Relaxed structures: Fm-3m K2SiF6(111) on P63/mmc MoS2(0001)

1 cell of K2SiF6(111) on 3 of MoS2(0001), with [1-10] along [1-100]; the film is strained by −1.6% and −1.6% in the plane and +1.3% along its normal. The learned potential PET-MAD placed the film on the substrate, for up to three pairs of terminations. DFT then relaxed up to 6 Å on each side of the interface, with the rest of the substrate held and the rest of the film rigid, and the same atoms of each slab alone.

The interface (24 F, 8 K, 12 Mo, 24 S and 4 Si atoms), relaxed in r2SCAN+rVV10:
72
Lattice="0 5.4989 0 -4.7622 -2.7494 0 0 0 56" pbc="T T F"
S -3.176 -1.832 7.573
S -1.589 0.918 7.573
S -0.001 3.667 7.573
Mo -1.59 -0.916 9.128
Mo -3.177 1.833 9.128
Mo -0.002 1.833 9.128
S -3.177 -1.831 10.684
S -1.589 0.918 10.684
S -0.002 3.668 10.684
S -1.587 -0.916 13.734
S -3.175 1.833 13.734
S 0 1.833 13.734
Mo -3.175 -1.833 15.289
Mo -1.587 0.916 15.289
Mo 0 3.666 15.289
S -1.587 -0.916 16.845
S -3.175 1.833 16.845
S 0 1.833 16.845
S -3.175 -1.833 19.935
S -1.587 0.916 19.935
S 0 3.666 19.935
Mo -1.587 -0.916 21.491
Mo -3.175 1.833 21.491
Mo 0 1.833 21.491
S -3.175 -1.833 23.046
S -1.587 0.916 23.046
S 0 3.666 23.046
S -4.754 -0.913 26.093
S -3.165 1.836 26.093
S -1.578 4.585 26.093
Mo -4.752 0.92 27.647
Mo -1.578 0.919 27.648
Mo -3.167 3.67 27.648
S -4.755 -0.912 29.202
S -3.164 1.836 29.202
S -1.578 4.585 29.201
K -1.646 2.861 32.221
F -1.444 0.133 32.333
F -4.135 1.649 32.348
F -4.103 -1.438 32.352
Si -0.06 0.113 33.3
F -0.746 1.314 34.291
F -3.448 2.85 34.304
F -0.767 4.423 34.29
K -3.236 0.113 34.531
K -0.06 0.11 36.784
F -2.504 -1.066 36.985
F -4.617 0.065 36.985
F -2.581 1.329 36.984
Si -3.234 0.109 37.968
F -1.851 0.154 38.95
F -3.887 -1.111 38.951
F -3.964 1.285 38.951
K -1.647 2.859 39.151
K -3.235 0.11 41.408
F -0.917 1.683 41.609
F -3.03 2.814 41.609
F -0.994 4.078 41.609
Si -1.647 2.858 42.592
F -2.3 1.639 43.575
F -0.264 2.904 43.574
F -2.377 4.034 43.575
K -0.06 0.11 43.776
K -1.653 2.858 46.04
F -4.142 -1.444 46.299
F -1.445 0.107 46.299
F -4.137 1.666 46.297
Si -0.065 0.11 47.291
F -3.436 2.862 48.249
F -0.761 1.31 48.253
F -0.756 4.403 48.251
K -3.24 0.11 48.41

The strained slab of Fm-3m K2SiF6(111) alone (24 F, 8 K and 4 Si atoms), relaxed in r2SCAN+rVV10:
36
Lattice="0 5.4989 0 -4.7622 -2.7494 0 0 0 30.24" pbc="T T F"
K -1.645 2.857 7.017
F -4.125 -1.437 7.165
F -1.45 0.107 7.166
F -4.124 1.652 7.166
Si -0.058 0.108 8.122
F -0.749 1.303 9.118
F -3.439 2.859 9.118
F -0.747 4.411 9.119
K -3.232 0.108 9.363
K -0.057 0.108 11.625
F -2.501 -1.068 11.825
F -4.614 0.063 11.826
F -2.578 1.327 11.825
Si -3.231 0.107 12.808
F -3.884 -1.113 13.792
F -1.848 0.152 13.791
F -3.961 1.282 13.791
K -1.644 2.857 13.992
K -3.232 0.108 16.249
F -0.913 1.681 16.45
F -3.026 2.812 16.45
F -0.991 4.076 16.449
Si -1.644 2.856 17.433
F -2.297 1.636 18.416
F -0.26 2.901 18.415
F -2.373 4.032 18.416
K -0.057 0.108 18.616
K -1.649 2.856 20.88
F -4.139 -1.446 21.139
F -1.442 0.105 21.14
F -4.134 1.664 21.138
Si -0.061 0.108 22.132
F -0.758 1.308 23.094
F -3.433 2.86 23.09
F -0.753 4.401 23.092
K -3.237 0.108 23.25
